Relaxed surfaces of MgCdIr5NiB2 (P2/m)

Miller indices refer to the conventional cell with roughly a = 10.1 Å, b = 2.8 Å, c = 9.2 Å, beta = 93.5°. A slab's termination, or an adsorbate's site, needn't be the most stable one. Unless it was free, the lattice is the bulk crystal's, which may come from another functional.

A (100) slab (16 B, 8 Cd, 40 Ir, 8 Mg and 8 Ni atoms), relaxed in r2SCAN with the first 44 atoms held:
80
Lattice="2.8161 0 0 0 18.6357 0 0 0 34.2769" pbc="T T F"
Ir 0 4.652 12.164
Ni 1.408 9.311 12.164
Ir 0 13.97 12.164
Ni 1.408 18.629 12.164
Ir 1.408 6.816 13.141
Ir 1.408 16.134 13.141
B 0 8.386 13.376
B 0 17.704 13.376
Mg 0 2.123 13.59
Mg 0 11.441 13.59
Ir 1.408 4.52 14.514
Ir 1.408 13.838 14.514
Ir 1.408 9.202 14.738
Ir 1.408 18.52 14.738
Cd 0 6.765 15.725
Cd 0 16.083 15.725
B 0 3.692 15.853
B 0 13.01 15.853
Ir 1.408 2.135 16.06
Ir 1.408 11.452 16.06
Ni 1.408 4.649 17.138
Ir 0 9.308 17.138
Ni 1.408 13.967 17.138
Ir 0 18.626 17.138
Ir 1.408 7.164 18.217
Ir 1.408 16.482 18.217
B 0 5.606 18.424
B 0 14.924 18.424
Cd 0 2.533 18.552
Cd 0 11.851 18.552
Ir 1.408 0.096 19.539
Ir 1.408 9.414 19.539
Ir 1.408 4.779 19.763
Ir 1.408 14.096 19.763
Mg 0 7.175 20.687
Mg 0 16.493 20.687
B 0 0.913 20.901
B 0 10.23 20.901
Ir 1.408 2.482 21.136
Ir 1.408 11.8 21.136
Ir 0 4.646 22.113
Ni 1.408 9.305 22.113
Ir 0 13.964 22.113
Ni 1.408 18.623 22.113
Ir 0 9.223 7.446
Ni 1.408 4.479 7.453
Ir 1.408 7.144 8.213
Cd 0 2.299 8.307
B 0 5.56 8.402
Cd 0 11.879 8.385
Ir 1.408 16.544 8.449
B 0 15.126 8.755
Ir 1.408 0.146 9.61
Ir 1.408 9.438 9.647
Ir 1.408 13.998 9.748
Ir 1.408 4.813 9.881
Mg 0 7.162 10.695
Mg 0 16.567 10.83
B 0 0.969 10.923
B 0 10.256 11.023
Ir 1.408 2.522 11.169
Ir 1.408 11.794 11.189
Ir 1.408 6.81 23.032
Ir 1.408 16.118 23.122
B 0 8.376 23.348
B 0 17.657 23.255
Mg 0 2.076 23.498
Mg 0 11.439 23.499
Ir 1.408 13.859 24.412
Ir 1.408 4.624 24.534
Ir 1.408 18.445 24.644
Ir 1.408 9.158 24.687
B 0 3.601 25.586
Cd 0 6.866 25.702
Ir 1.408 11.406 25.832
B 0 12.92 25.814
Ir 1.408 2.125 25.951
Cd 0 16.085 25.971
Ir 0 0.098 26.869
Ni 1.408 13.916 26.884

A (100) slab (8 B, 4 Cd, 20 Ir, 4 Mg and 4 Ni atoms), relaxed in r2SCAN with the first 20 atoms held:
40
Lattice="2.8161 0 0 0 9.3178 0 0 0 33.1988" pbc="T T F"
Ir 1.408 6.816 12.062
B 0 8.386 12.297
Mg 0 2.123 12.512
Ir 1.408 4.52 13.436
Ir 1.408 9.202 13.659
Cd 0 6.765 14.647
B 0 3.692 14.775
Ir 1.408 2.135 14.982
Ni 1.408 4.649 16.06
Ir 0 9.308 16.06
Ir 1.408 7.164 17.138
B 0 5.606 17.345
Cd 0 2.533 17.474
Ir 1.408 0.096 18.461
Ir 1.408 4.779 18.685
Mg 0 7.175 19.608
B 0 0.913 19.823
Ir 1.408 2.482 20.058
Ir 0 4.646 21.035
Ni 1.408 9.305 21.035
Ir 1.408 7.214 7.382
Cd 0 2.441 7.499
B 0 5.797 7.684
Ir 1.408 0.146 8.53
Ir 1.408 4.665 8.671
Mg 0 7.248 9.754
B 0 0.918 9.868
Ir 1.408 2.475 10.167
Ir 0 4.659 11.048
Ni 1.408 9.305 11.096
Ir 1.408 6.794 22.036
B 0 8.338 22.187
Mg 0 2.125 22.481
Ir 1.408 4.525 23.346
Ir 1.408 9.131 23.574
B 0 3.722 24.776
Ir 1.408 2.137 24.911
Cd 0 6.812 24.938
Ir 0 0.133 25.795
Ni 1.408 4.693 25.827

A (001) slab (8 B, 4 Cd, 20 Ir, 4 Mg and 4 Ni atoms), relaxed in r2SCAN with the first 20 atoms held:
40
Lattice="2.8161 0 0 0 9.9485 0 0 0 31.8582" pbc="T T F"
B 0 8.743 11.882
Ir 1.408 7.381 12.699
Ni 1.408 0.006 12.807
Ir 0 4.98 12.807
Ir 1.408 2.58 12.914
B 0 1.218 13.731
Mg 0 8.53 14.937
Ir 1.408 6.06 14.95
Ir 1.408 0.984 15.301
Cd 0 3.569 15.35
B 0 6.268 16.508
Ir 1.408 7.608 17.334
Ir 0 0.009 17.465
Ni 1.408 4.983 17.465
Ir 1.408 2.359 17.596
B 0 3.699 18.423
Cd 0 6.398 19.581
Ir 1.408 8.983 19.63
Mg 0 1.437 19.994
Ir 1.408 3.907 19.981
B 0 6.192 7.602
Ni 1.408 4.857 7.997
Ir 1.408 7.569 7.979
Ir 0 0.011 8.3
Ir 1.408 2.234 8.4
B 0 3.686 9.049
Cd 0 6.396 10.271
Ir 1.408 8.998 10.344
Ir 1.408 3.907 10.636
Mg 0 1.445 10.737
B 0 8.742 21.209
Ir 1.408 7.379 22.006
Ni 1.408 0.028 22.104
Ir 1.408 2.607 22.215
Ir 0 4.963 22.157
B 0 1.285 23.112
Ir 1.408 5.921 24.183
Mg 0 8.415 24.195
Ir 1.408 0.927 24.57
Cd 0 3.52 24.896

A (101) slab (8 B, 4 Cd, 20 Ir, 4 Mg and 4 Ni atoms), relaxed in r2SCAN with the first 17 atoms held:
40
Lattice="2.8161 0 0 0 13.635 0 0 0 28.9291" pbc="T T F"
Ir 1.408 4.1 11.608
Mg 0 13.16 12.248
Ir 1.408 6.859 12.291
Ir 0 2.295 13.118
Ir 0 9.112 13.118
Ir 1.408 11.365 13.945
Mg 0 5.065 13.989
Ir 1.408 0.49 14.628
Ir 1.408 7.433 14.837
B 0 12.582 14.941
Ir 1.408 3.062 15.365
Cd 0 9.82 15.94
B 0 6.998 16.364
Ni 1.408 5.481 16.518
Ni 1.408 12.298 16.518
B 0 3.964 16.671
Cd 0 1.142 17.095
Mg 0 12.532 7.528
Ir 1.408 1.157 8.208
Ir 1.408 10.419 8.564
Cd 0 3.619 8.886
B 0 0.612 9.635
Ni 1.408 5.872 9.778
Cd 0 8.234 9.861
B 0 11.104 9.901
Ni 1.408 12.734 9.855
Ir 1.408 1.564 10.936
B 0 5.667 11.236
Ir 1.408 10.727 11.45
Ir 1.408 7.925 17.631
Ir 1.408 3.539 18.192
Ir 1.408 10.485 18.517
Mg 0 5.813 18.952
B 0 11.835 19.09
Ir 1.408 13.31 19.068
Ir 0 1.853 19.807
Ir 0 8.557 19.797
Ir 1.408 3.93 20.776
Ir 1.408 6.737 21.128
B 0 5.278 21.462

A (10-1) slab (8 B, 4 Cd, 20 Ir, 4 Mg and 4 Ni atoms), relaxed in r2SCAN with the first 14 atoms held:
40
Lattice="2.8161 0 0 0 13.6262 0 0 0 27.9858" pbc="T T F"
Ir 1.408 11.567 11.691
B 0 7.511 12.095
Ir 1.408 2.45 12.29
Ir 1.408 9.063 12.429
Cd 0 0.032 13.102
Ir 1.408 6.267 13.08
Ir 0 4.075 13.993
Ir 0 10.888 13.993
Ir 1.408 1.884 14.905
Cd 0 8.119 14.884
Ir 1.408 12.713 15.556
Ir 1.408 5.7 15.695
B 0 0.64 15.891
Ir 1.408 10.21 16.295
Ir 0 10.362 7.56
Cd 0 0.819 8.08
Ir 1.408 8.266 8.253
B 0 6.767 8.567
Ir 1.408 5.375 8.875
Ir 1.408 12.084 8.914
Ir 1.408 2.895 9.423
Mg 0 9.685 10.156
B 0 12.574 10.458
Ni 1.408 7.209 10.625
Ni 1.408 0.453 10.652
B 0 2.112 10.724
Mg 0 4.749 11.217
Mg 0 3.376 16.855
B 0 6.22 17.177
Ni 1.408 0.909 17.401
Ni 1.408 7.738 17.447
B 0 9.32 17.678
Mg 0 12.022 17.823
Ir 1.408 5.254 18.442
Ir 1.408 9.907 19.071
B 0 1.028 19.293
Ir 1.408 2.631 19.301
Ir 1.408 13.24 19.678
Cd 0 7.472 20.045
Ir 0 4.503 20.498

A (20-1) slab (12 B, 6 Cd, 30 Ir, 6 Mg and 6 Ni atoms), relaxed in r2SCAN with the first 26 atoms held:
60
Lattice="2.8161 0 0 0 21.1192 0 0 0 27.6668" pbc="T T F"
Ni 1.408 0 11.639
Ir 1.408 5.1 11.579
Cd 0 7.651 11.59
Ir 0 10.56 11.639
Cd 0 13.469 11.688
Ir 1.408 16.02 11.698
Mg 0 2.55 11.894
B 0 20.873 13.143
B 0 5.001 13.15
Ir 1.408 9.176 13.6
Ir 1.408 11.784 13.707
Ir 1.408 19.378 13.675
Ni 1.408 6.45 13.833
Ir 0 17.01 13.833
Ir 1.408 1.116 13.96
Ir 1.408 14.641 13.991
Ir 1.408 3.724 14.067
B 0 7.899 14.516
B 0 13.146 14.524
Mg 0 10.35 15.773
Ir 0 2.34 16.028
Ni 1.408 12.9 16.028
Ir 1.408 18 15.969
Cd 0 20.551 15.979
Cd 0 5.249 16.077
Ir 1.408 7.8 16.088
Cd 0 15.8 7.181
Ni 1.408 8.367 7.334
Ir 1.408 13.295 7.299
Mg 0 10.799 7.577
B 0 7.879 8.693
B 0 13.235 8.799
Ir 1.408 17.381 9.139
Ir 1.408 6.378 9.237
Ir 1.408 19.916 9.418
Ni 1.408 14.645 9.533
B 0 0.243 9.64
Ir 0 4.067 9.563
Ir 1.408 9.283 9.604
Ir 1.408 1.774 9.673
Ir 1.408 11.905 9.722
B 0 16.197 10.102
Mg 0 18.564 11.415
Mg 0 15.442 16.323
B 0 17.975 17.519
B 0 12.624 17.693
Ir 1.408 0.96 17.925
Ir 1.408 11.105 17.986
Ir 0 8.839 18.106
Ir 1.408 3.604 18.243
Ni 1.408 19.359 18.172
Ir 1.408 6.503 18.405
Ir 1.408 13.995 18.399
Ir 1.408 16.717 18.461
B 0 5.014 18.738
B 0 20.765 18.901
Mg 0 1.975 20.023
Ir 0 15.338 20.187
Ir 1.408 20.663 20.398
Cd 0 18.163 20.757

A (30-1) slab (16 B, 8 Cd, 40 Ir, 8 Mg and 8 Ni atoms), relaxed in r2SCAN with the first 29 atoms held:
80
Lattice="2.8161 0 0 0 29.6649 0 0 0 26.707" pbc="T T F"
B 0 16.165 11.205
Cd 0 7.574 11.398
Ir 1.408 22.91 11.683
B 0 29.199 11.766
Ir 0 10.443 11.877
Ir 0 25.276 11.877
B 0 21.352 11.988
Ir 1.408 27.642 12.071
Cd 0 13.313 12.356
B 0 4.722 12.55
Ir 1.408 15.834 12.744
Ir 1.408 0.76 12.776
Mg 0 18.402 12.81
Ir 1.408 3.324 13.267
Ni 1.408 6.054 13.44
Ni 1.408 20.887 13.44
Ir 1.408 8.785 13.612
Ir 1.408 11.348 14.104
Mg 0 23.371 14.069
Ir 1.408 25.939 14.135
B 0 7.387 14.33
Cd 0 28.46 14.523
Ir 1.408 14.132 14.808
B 0 20.421 14.891
Ir 0 1.665 15.002
Ir 0 16.498 15.002
B 0 12.574 15.113
Ir 1.408 18.864 15.196
Cd 0 4.535 15.481
Ni 1.408 8.955 7.297
Ni 1.408 23.703 7.377
Ir 1.408 26.427 7.521
Mg 0 11.34 7.904
Cd 0 16.426 7.936
Ir 1.408 13.916 7.985
Ir 1.408 28.924 7.986
B 0 0.695 8.15
B 0 25.008 8.054
Ir 1.408 2.124 8.637
B 0 8.273 8.569
Ir 0 4.386 8.891
Ir 1.408 6.714 8.908
Ir 0 19.122 8.903
Cd 0 21.943 8.907
B 0 13.54 9.435
Ir 1.408 9.527 9.677
Ir 1.408 24.579 9.688
Mg 0 27.175 9.75
Ir 1.408 12.104 10.176
Ni 1.408 0.001 10.337
Ni 1.408 14.849 10.373
Ir 1.408 17.544 10.479
Ir 1.408 20.187 10.927
Mg 0 2.431 10.978
Ir 1.408 5.06 11.037
B 0 25.645 15.672
Ir 1.408 7.054 15.838
Mg 0 9.68 15.898
Ir 1.408 21.624 15.906
Ir 1.408 24.253 16.434
Ni 1.408 12.103 16.546
Ni 1.408 26.931 16.515
Ir 1.408 0.007 16.673
Mg 0 14.511 17.106
Ir 1.408 17.29 17.293
Ir 1.408 2.569 17.386
B 0 28.223 17.437
Ir 1.408 5.414 17.94
Cd 0 19.754 17.862
Ir 0 7.764 17.986
Ir 0 22.597 17.952
B 0 3.894 18.076
Ir 1.408 10.016 18.248
B 0 16.548 18.595
B 0 11.424 18.772
Mg 0 0.69 18.901
Ir 1.408 12.848 18.913
Cd 0 25.372 18.893
Ir 1.408 27.898 18.902
Ir 1.408 15.33 19.378

A (201) slab (12 B, 6 Cd, 30 Ir, 6 Mg and 6 Ni atoms), relaxed in r2SCAN with the first 26 atoms held:
60
Lattice="2.8161 0 0 0 21.1305 0 0 0 27.6754" pbc="T T F"
Ir 0 7.641 11.644
Mg 0 10.544 11.577
Ir 1.408 13.059 11.619
Ni 1.408 18.207 11.644
Ir 1.408 2.223 11.67
Mg 0 4.738 11.712
Cd 0 15.674 11.895
B 0 13.138 13.205
B 0 18.446 13.229
Ir 1.408 9.091 13.524
Ir 1.408 6.418 13.655
Ir 0 1.186 13.838
Ni 1.408 11.751 13.838
Ir 1.408 19.917 13.779
Ir 1.408 3.586 13.896
Ir 1.408 17.085 14.021
Ir 1.408 14.412 14.151
B 0 5.057 14.447
B 0 10.365 14.471
Cd 0 7.829 15.78
Ir 1.408 0.149 16.006
Ni 1.408 5.296 16.031
Ir 0 15.862 16.031
Mg 0 18.765 15.964
Ir 1.408 10.444 16.057
Mg 0 12.959 16.098
Cd 0 7.449 7.136
Ir 1.408 4.919 7.332
Ni 1.408 9.765 7.435
Mg 0 2.543 7.465
B 0 10.294 8.79
B 0 4.954 8.858
Ir 1.408 0.833 9.131
B 0 17.903 9.238
Ir 1.408 11.784 9.304
Ir 1.408 19.358 9.316
Ni 1.408 3.568 9.54
Ir 0 14.082 9.565
Ir 1.408 16.418 9.558
Ir 1.408 8.919 9.726
Ir 1.408 6.274 9.781
B 0 2.069 10.064
Cd 0 20.703 11.409
Cd 0 2.85 16.331
B 0 0.168 17.541
Ir 1.408 17.293 17.867
Ir 1.408 7.116 18.108
Ir 0 9.438 18.122
Ir 1.408 14.634 18.154
Ni 1.408 19.945 18.183
Ir 1.408 11.753 18.324
Ir 1.408 1.427 18.524
B 0 5.701 18.498
Ir 1.408 4.226 18.563
B 0 13.232 18.632
B 0 18.57 18.871
Ir 0 2.767 20.262
Cd 0 16.076 20.251
Ir 1.408 18.631 20.387
Mg 0 21.021 20.389

A (301) slab (16 B, 8 Cd, 40 Ir, 8 Mg and 8 Ni atoms), relaxed in r2SCAN with the first 35 atoms held:
80
Lattice="2.8161 0 0 0 29.6771 0 0 0 28.6546" pbc="T T F"
Mg 0 27.864 11.635
B 0 6.716 11.871
Ir 1.408 25.371 11.966
Ir 1.408 10.74 12.094
Cd 0 22.744 12.079
Ir 1.408 8.116 12.618
Ni 1.408 5.438 12.702
Ni 1.408 20.276 12.702
Ir 1.408 2.76 12.785
Ir 1.408 0.136 13.309
Cd 0 17.809 13.324
Ir 1.408 15.182 13.437
B 0 4.16 13.533
Mg 0 12.688 13.768
Ir 1.408 27.047 13.966
B 0 20.747 14.233
Ir 0 9.827 14.263
Ir 0 24.666 14.263
B 0 28.584 14.294
Ir 1.408 22.284 14.56
Mg 0 6.966 14.759
B 0 15.494 14.994
Ir 1.408 4.472 15.09
Cd 0 1.845 15.203
Ir 1.408 19.518 15.218
Ir 1.408 16.894 15.742
Ni 1.408 14.216 15.825
Ni 1.408 29.055 15.825
Ir 1.408 11.538 15.909
Ir 1.408 8.914 16.433
Cd 0 26.588 16.447
Ir 1.408 23.96 16.561
B 0 12.938 16.656
Mg 0 21.467 16.891
Ir 1.408 6.149 17.09
Ir 1.408 27.185 7.238
Mg 0 24.895 7.592
Ir 0 22.15 8.199
B 0 28.015 8.434
Ni 1.408 26.421 9.598
Ir 1.408 29.041 9.631
Ni 1.408 11.301 9.725
Ir 1.408 23.777 9.677
Cd 0 8.935 9.886
Ir 1.408 21.021 10.128
Ir 1.408 6.406 10.358
B 0 25.227 10.418
B 0 19.612 10.634
Mg 0 4.014 10.759
Ir 1.408 18.158 10.94
B 0 11.986 11.018
Ir 0 1.027 11.151
Ir 0 15.827 11.25
Ir 1.408 13.531 11.356
Ir 0 3.771 17.328
Ir 0 18.598 17.402
B 0 7.698 17.475
Ir 1.408 1.468 17.617
Mg 0 15.722 17.871
B 0 0.036 18.139
B 0 24.37 18.129
Ir 1.408 13.261 18.187
Cd 0 10.558 18.306
Ir 1.408 28.269 18.286
Ni 1.408 8.145 18.877
Ni 1.408 22.979 18.869
Ir 1.408 25.724 18.875
Ir 1.408 20.287 18.989
Cd 0 5.485 19.613
Ir 1.408 17.693 19.672
B 0 21.729 19.745
Ir 1.408 14.86 20.255
B 0 16.367 20.338
Ir 0 12.522 20.372
Ir 1.408 10.246 20.721
Mg 0 24.292 20.78
Ir 1.408 7.395 21.188
Ir 1.408 21.97 21.248
B 0 8.821 21.273
Cd 0 19.436 21.517

A (102) slab (12 B, 6 Cd, 30 Ir, 6 Mg and 6 Ni atoms), relaxed in r2SCAN with the first 24 atoms held:
60
Lattice="2.8161 0 0 0 21.9761 0 0 0 27.8833" pbc="T T F"
Ir 1.408 18.866 11.568
Ni 1.408 1.429 11.833
Ir 0 12.417 11.833
Ir 1.408 5.969 12.097
Mg 0 16.535 12.257
Ir 1.408 10.289 12.948
Cd 0 3.607 13.148
Ir 1.408 21.084 13.064
B 0 0.672 13.245
Ir 1.408 14.304 13.316
B 0 6.423 13.618
Ni 1.408 7.912 13.942
Ir 0 18.9 13.942
B 0 9.402 14.265
Ir 1.408 1.521 14.567
B 0 15.153 14.639
Cd 0 12.217 14.735
Ir 1.408 16.717 14.819
Ir 1.408 5.536 14.936
Mg 0 21.266 15.626
Ir 1.408 9.856 15.786
Ir 0 3.407 16.051
Ni 1.408 14.395 16.051
Ir 1.408 18.935 16.315
Mg 0 17.302 7.485
Ir 1.408 14.983 7.914
Cd 0 12.591 8.718
Ir 1.408 19.249 8.766
Ir 1.408 8.061 9.145
Ir 1.408 1.136 9.203
B 0 9.546 9.215
B 0 15.308 9.379
Ir 0 5.931 9.849
Ni 1.408 16.861 9.799
B 0 2.356 9.94
B 0 18.37 10.014
Ir 1.408 10.629 10.266
Cd 0 21.15 10.479
Ir 1.408 3.752 10.552
Ir 1.408 14.503 10.765
Mg 0 8.339 11.517
Mg 0 7.417 16.438
Ir 1.408 1.359 17.142
Cd 0 16.534 17.229
Ir 1.408 12.025 17.419
Ir 1.408 5.179 17.5
B 0 19.509 17.808
Ir 0 9.736 18.042
Ni 1.408 20.957 18.076
B 0 13.146 18.35
B 0 0.679 18.548
Ir 1.408 14.59 18.743
Ir 1.408 7.648 18.802
B 0 6.006 18.907
Ir 1.408 18.508 19.126
Ir 1.408 0.771 20.037
Ir 0 16.474 19.984
Ni 1.408 5.396 20.138
Cd 0 3.167 20.44
Mg 0 20.458 20.376

A (10-2) slab (12 B, 6 Cd, 30 Ir, 6 Mg and 6 Ni atoms), relaxed in r2SCAN with the first 26 atoms held:
60
Lattice="2.8161 0 0 0 21.9652 0 0 0 27.8514" pbc="T T F"
Cd 0 2.147 11.41
Ir 1.408 13.445 11.527
Ni 1.408 9.009 11.816
Ir 0 19.992 11.816
Ir 1.408 4.573 12.105
Cd 0 15.871 12.221
Ir 1.408 0.099 12.931
Ir 1.408 11.294 13.004
Mg 0 6.815 13.14
B 0 9.714 13.167
Ir 1.408 18.19 13.362
B 0 4.1 13.603
Ni 1.408 2.531 13.926
Ir 0 13.513 13.926
B 0 0.961 14.248
Ir 1.408 8.836 14.489
B 0 17.313 14.684
Mg 0 20.212 14.711
Ir 1.408 15.733 14.847
Ir 1.408 4.963 14.92
Cd 0 11.156 15.63
Ir 1.408 0.489 15.747
Ir 0 7.035 16.036
Ni 1.408 18.018 16.036
Ir 1.408 13.582 16.325
Cd 0 2.915 16.441
Cd 0 14.807 7.265
Ir 1.408 17.298 7.914
Ir 1.408 12.759 8.833
Ir 1.408 2.395 8.989
Mg 0 19.607 9.008
B 0 0.88 9.064
Ir 1.408 9.531 9.244
B 0 17.032 9.377
Ni 1.408 15.383 9.717
Ir 0 4.567 9.817
B 0 13.804 9.933
B 0 8.289 10.032
Ir 1.408 21.744 10.13
Ir 1.408 6.782 10.518
Mg 0 11.219 10.678
Ir 1.408 17.871 10.741
Ir 1.408 9.083 17.11
Mg 0 15.828 17.224
Ir 1.408 20.337 17.336
B 0 18.834 17.488
Ir 1.408 5.237 17.567
B 0 12.988 17.81
Ir 0 0.644 18.056
Ni 1.408 11.486 18.088
B 0 9.822 18.513
Ir 1.408 17.724 18.622
Ir 1.408 2.756 18.927
Mg 0 7.27 18.934
B 0 4.39 18.991
Ir 1.408 13.906 19.138
Ir 0 15.954 19.911
Ir 1.408 9.571 19.962
Ni 1.408 5.104 20.166
Cd 0 11.934 20.688

A (10-3) slab (16 B, 8 Cd, 40 Ir, 8 Mg and 8 Ni atoms), relaxed in r2SCAN with the first 32 atoms held:
80
Lattice="2.8161 0 0 0 31.2603 0 0 0 26.6059" pbc="T T F"
B 0 29.37 11.106
Mg 0 8.72 11.219
Ir 0 1.977 11.345
Ir 0 17.607 11.345
Mg 0 26.494 11.472
B 0 5.843 11.584
Ir 1.408 11.081 11.943
Ir 1.408 4.3 11.959
Ir 1.408 19.811 12.171
Cd 0 13.579 12.303
B 0 23.866 12.297
Ir 1.408 28.679 12.535
Ni 1.408 6.725 12.828
Ni 1.408 22.355 12.828
Ir 1.408 16.031 13.121
B 0 20.843 13.359
Cd 0 31.131 13.353
Ir 1.408 24.899 13.485
Ir 1.408 2.368 13.713
Ir 1.408 9.149 13.697
B 0 7.606 14.072
Mg 0 18.216 14.184
Ir 0 11.473 14.311
Ir 0 27.103 14.311
Mg 0 4.73 14.437
B 0 15.34 14.549
Ir 1.408 13.796 14.924
Ir 1.408 20.577 14.908
Ir 1.408 29.307 15.136
B 0 2.102 15.262
Cd 0 23.075 15.269
Ir 1.408 6.915 15.501
Cd 0 12.111 7.388
Ir 1.408 28.638 7.357
Ir 1.408 14.552 7.812
Ir 1.408 21.569 8.031
B 0 20.084 8.284
B 0 27.559 8.355
Mg 0 30.747 8.407
Ir 0 23.813 8.519
Mg 0 16.919 8.592
Ir 0 8.203 8.657
Ir 1.408 26.083 8.921
Ir 1.408 1.785 9.149
Cd 0 4.223 9.061
Ir 1.408 10.338 9.188
B 0 14.461 9.286
Ir 1.408 19.133 9.471
Ni 1.408 12.881 9.904
Ni 1.408 28.475 9.895
Ir 1.408 6.535 10.122
B 0 11.44 10.389
Cd 0 21.66 10.502
Ir 1.408 15.404 10.572
Ir 1.408 24.197 10.769
Ir 1.408 30.925 10.777
Ni 1.408 0.612 15.768
Ni 1.408 16.287 15.771
Ir 1.408 25.531 16.075
Cd 0 9.392 16.302
B 0 30.256 16.397
Ir 1.408 3.184 16.491
Ir 1.408 11.859 16.668
Ir 1.408 18.656 16.824
Ir 0 5.345 17.142
Mg 0 14.264 17.11
Mg 0 27.752 17.147
Ir 0 20.999 17.169
B 0 17.266 17.524
B 0 24.852 17.59
Ir 1.408 23.221 17.741
Ir 1.408 30.22 17.869
Ir 1.408 7.604 18.137
Cd 0 1.395 18.257
B 0 11.782 18.384
Ir 1.408 16.071 18.372
Ni 1.408 25.724 18.656
B 0 8.849 18.861
Ni 1.408 10.251 18.88
Ir 1.408 13.137 19.059

A (103) slab (16 B, 8 Cd, 40 Ir, 8 Mg and 8 Ni atoms), relaxed in r2SCAN with the first 32 atoms held:
80
Lattice="2.8161 0 0 0 31.2719 0 0 0 26.6591" pbc="T T F"
B 0 26.974 11.209
Cd 0 16.437 11.279
Ir 0 7.53 11.394
Ir 0 23.166 11.394
Cd 0 29.895 11.509
B 0 19.359 11.579
Ir 1.408 13.956 12.002
Ir 1.408 20.884 11.969
Ir 1.408 5.271 12.212
B 0 1.35 12.355
Mg 0 11.553 12.37
Ir 1.408 27.637 12.634
Ni 1.408 2.782 12.876
Ni 1.408 18.418 12.876
Ir 1.408 9.2 13.119
B 0 4.214 13.398
Mg 0 25.283 13.382
Ir 1.408 0.294 13.541
Ir 1.408 15.952 13.783
Ir 1.408 22.881 13.751
Cd 0 6.941 14.243
B 0 17.477 14.173
Ir 0 13.67 14.358
Ir 0 29.306 14.358
B 0 9.862 14.544
Cd 0 20.399 14.474
Ir 1.408 11.388 14.933
Ir 1.408 4.459 14.966
Ir 1.408 27.046 15.176
Mg 0 2.057 15.334
B 0 23.125 15.319
Ir 1.408 18.14 15.598
Ir 1.408 27.75 7.494
Mg 0 12.977 7.752
Ir 1.408 10.644 7.851
Cd 0 25.387 7.935
Ir 1.408 3.533 8.186
B 0 28.957 8.275
B 0 5.002 8.432
Cd 0 8.137 8.36
Ir 0 1.315 8.575
Ir 0 16.953 8.632
Ir 1.408 30.331 8.958
Ir 1.408 14.797 9.218
Ir 1.408 23.346 9.191
B 0 10.733 9.348
Mg 0 21.014 9.484
Ir 1.408 5.959 9.598
Ni 1.408 12.242 9.972
Ni 1.408 27.864 9.988
Ir 1.408 18.688 10.084
B 0 13.658 10.428
Mg 0 3.512 10.553
Ir 1.408 9.756 10.612
Ir 1.408 1.076 10.815
Ir 1.408 25.43 10.896
Ni 1.408 8.883 15.782
Ni 1.408 24.561 15.791
Ir 1.408 30.91 16.045
Mg 0 15.828 16.353
B 0 26.082 16.425
Ir 1.408 13.439 16.65
Ir 1.408 22.028 16.555
Ir 1.408 6.373 16.825
Ir 0 4.063 17.205
Ir 0 19.875 17.192
Cd 0 10.893 17.39
B 0 0.297 17.554
Cd 0 28.624 17.57
Ir 1.408 1.898 17.723
B 0 7.55 17.75
Ir 1.408 26.098 17.932
Mg 0 23.798 18.037
Ir 1.408 17.727 18.187
B 0 13.769 18.285
Ir 1.408 8.785 18.426
Ni 1.408 30.697 18.638
Ni 1.408 15.162 18.885
B 0 16.505 18.9
Ir 1.408 12.552 19.179

A (30-1) slab (12 B, 6 Cd, 30 Ir, 6 Mg and 6 Ni atoms), relaxed in r2SCAN with the first 39 atoms held:
60
Lattice="2.8161 0 0 0 29.6649 0 0 0 23.5821" pbc="T T F"
Ni 1.408 0.203 6.074
Ni 1.408 14.929 6.172
Ir 1.408 17.658 6.265
Mg 0 2.561 6.619
Ir 1.408 5.127 6.695
Cd 0 7.656 6.713
Ir 1.408 20.153 6.713
B 0 16.251 6.812
B 0 21.59 6.866
B 0 29.158 7.325
Ir 1.408 23.016 7.362
Ir 0 25.279 7.608
Ir 0 10.363 7.655
Cd 0 13.162 7.699
Ir 1.408 27.606 7.654
B 0 4.747 8.151
Ir 1.408 0.751 8.458
Ir 1.408 15.819 8.465
Mg 0 18.424 8.498
Ir 1.408 3.324 8.892
Ni 1.408 6.054 9.065
Ni 1.408 20.887 9.065
Ir 1.408 8.785 9.237
Ir 1.408 11.348 9.729
Mg 0 23.371 9.694
Ir 1.408 25.939 9.761
B 0 7.387 9.955
Cd 0 28.46 10.148
Ir 1.408 14.132 10.433
B 0 20.421 10.516
Ir 0 1.665 10.627
Ir 0 16.498 10.627
B 0 12.574 10.738
Ir 1.408 18.864 10.821
Cd 0 4.535 11.106
B 0 25.609 11.3
Ir 1.408 7.056 11.494
Ir 1.408 21.647 11.526
Mg 0 9.624 11.56
Ir 1.408 24.247 12.033
Ni 1.408 26.928 12.127
Ni 1.408 12.087 12.167
Ir 1.408 0.001 12.302
Mg 0 14.496 12.728
Ir 1.408 17.304 12.93
Ir 1.408 2.561 13.015
B 0 28.215 13.048
Cd 0 19.765 13.479
Ir 1.408 5.405 13.579
Ir 0 7.751 13.644
Ir 0 22.599 13.586
B 0 3.885 13.7
Ir 1.408 10.009 13.896
B 0 16.545 14.217
B 0 11.424 14.386
Mg 0 0.678 14.529
Ir 1.408 12.847 14.534
Cd 0 25.349 14.519
Ir 1.408 27.879 14.514
Ir 1.408 15.327 15
